Relaxed structures: Pnma MoO3(100) on P4/nmm WO3(001)

2 cells of MoO3(100) on 1 of WO3(001), with [01-1] along [100]; the film is strained by +1.7% and −3.9% in the plane and +0.4% along its normal. The learned potential PET-MAD placed the film on the substrate, for up to three pairs of terminations. DFT then relaxed up to 6 Å on each side of the interface, with the rest of the substrate held and the rest of the film rigid, and the same atoms of each slab alone.

The interface (12 Mo, 72 O and 12 W atoms), relaxed in r2SCAN+rVV10:
96
Lattice="5.3025 0 0 0 5.3025 0 0 0 60.48" pbc="T T F"
O 0 2.65 7.916
W 0.006 2.653 9.601
O 1.351 1.299 9.876
O 3.949 1.298 9.878
O 1.346 4.006 9.866
O 3.942 3.998 9.866
W 2.656 0.001 10.292
O 5.3 2.655 11.924
O 2.653 5.3 12.01
W 0 2.651 13.679
O 1.326 1.326 13.935
O 3.977 1.326 13.935
O 1.326 3.977 13.935
O 3.977 3.977 13.935
W 2.651 0 14.192
O 0 2.651 15.846
O 2.651 0 15.945
W 0 2.651 17.599
O 1.326 1.326 17.856
O 3.977 1.326 17.856
O 1.326 3.977 17.856
O 3.977 3.977 17.856
W 2.651 0 18.112
O 0 2.651 19.766
O 2.651 0 19.865
W 0 2.651 21.519
O 1.326 1.326 21.776
O 3.977 1.326 21.776
O 1.326 3.977 21.776
O 3.977 3.977 21.776
W 2.651 0 22.033
O 0 2.651 23.687
O 2.651 0 23.786
W 0 2.651 25.44
O 1.326 1.326 25.696
O 3.977 1.326 25.696
O 1.326 3.977 25.696
O 3.977 3.977 25.696
W 2.651 0 25.981
O 5.292 2.646 27.63
O 2.652 0.003 27.726
W 5.297 2.652 29.354
O 1.29 1.347 29.763
O 3.991 1.348 29.77
O 3.986 3.946 29.763
O 1.289 3.953 29.752
W 2.646 0.001 30.039
O 2.631 5.292 31.729
O 2.571 2.64 32.37
O 5.301 5.236 32.371
Mo 5.21 0.019 34.032
Mo 2.548 2.675 34.035
O 4.042 1.333 34.299
O 1.357 3.949 34.369
O 1.405 1.241 34.535
O 4.042 3.909 34.529
O 2.722 2.571 36.458
O 0.037 5.254 36.458
O 0.134 2.574 36.649
O 2.756 5.197 36.652
Mo 1.477 1.087 36.956
Mo 4.132 3.74 36.956
O 1.424 1.145 38.622
O 4.075 3.796 38.622
O 4.073 1.141 39.206
O 1.422 3.792 39.206
Mo 4.119 1.096 40.88
Mo 1.468 3.747 40.88
O 2.767 2.585 41.182
O 0.116 5.236 41.182
O 0.044 2.594 41.38
O 2.695 5.245 41.38
O 4.011 1.253 43.287
O 1.36 3.904 43.287
O 1.296 1.273 43.488
O 3.947 3.925 43.488
Mo 2.571 0.087 43.79
Mo 5.223 2.738 43.79
O 2.617 0.039 45.463
O 5.269 2.69 45.463
O 5.264 0.035 46.04
O 2.612 2.686 46.04
Mo 5.207 0.084 47.708
Mo 2.556 2.735 47.708
O 3.993 1.344 48.016
O 1.342 3.995 48.016
O 1.375 1.299 48.199
O 4.026 3.95 48.199
O 2.685 2.638 50.14
O 0.033 5.29 50.14
O 0.086 2.605 50.34
O 2.737 5.256 50.34
Mo 1.466 1.168 50.645
Mo 4.118 3.819 50.645
O 1.413 1.22 52.306
O 4.064 3.871 52.306

The strained slab of Pnma MoO3(100) alone (12 Mo and 36 O atoms), relaxed in r2SCAN+rVV10:
48
Lattice="5.3025 0 0 0 5.3025 0 0 0 33.6" pbc="T T F"
O 2.598 2.603 6.88
O 5.249 5.255 6.88
Mo 5.199 0.007 8.541
Mo 2.548 2.658 8.541
O 4.021 1.31 8.849
O 1.371 3.962 8.847
O 1.393 1.239 9.043
O 4.043 3.892 9.044
O 2.702 2.582 10.982
O 0.051 5.234 10.982
O 0.119 2.563 11.174
O 2.772 5.215 11.173
Mo 1.465 1.08 11.481
Mo 4.116 3.731 11.481
O 1.411 1.137 13.147
O 4.062 3.788 13.147
O 4.059 1.133 13.731
O 1.408 3.784 13.731
Mo 4.105 1.088 15.405
Mo 1.454 3.739 15.405
O 2.754 2.577 15.707
O 0.102 5.228 15.707
O 0.03 2.586 15.905
O 2.682 5.237 15.905
O 3.998 1.245 17.812
O 1.347 3.896 17.812
O 1.282 1.265 18.012
O 3.934 3.916 18.012
Mo 2.558 0.079 18.314
Mo 5.209 2.73 18.314
O 2.604 0.031 19.988
O 5.255 2.682 19.988
O 5.25 0.027 20.565
O 2.599 2.678 20.565
Mo 5.194 0.076 22.233
Mo 2.542 2.727 22.233
O 3.979 1.336 22.541
O 1.328 3.987 22.541
O 1.361 1.291 22.724
O 4.012 3.942 22.724
O 2.671 2.63 24.665
O 0.02 5.282 24.665
O 0.072 2.597 24.865
O 2.723 5.248 24.865
Mo 1.453 1.16 25.17
Mo 4.104 3.811 25.17
O 1.399 1.212 26.831
O 4.05 3.863 26.831
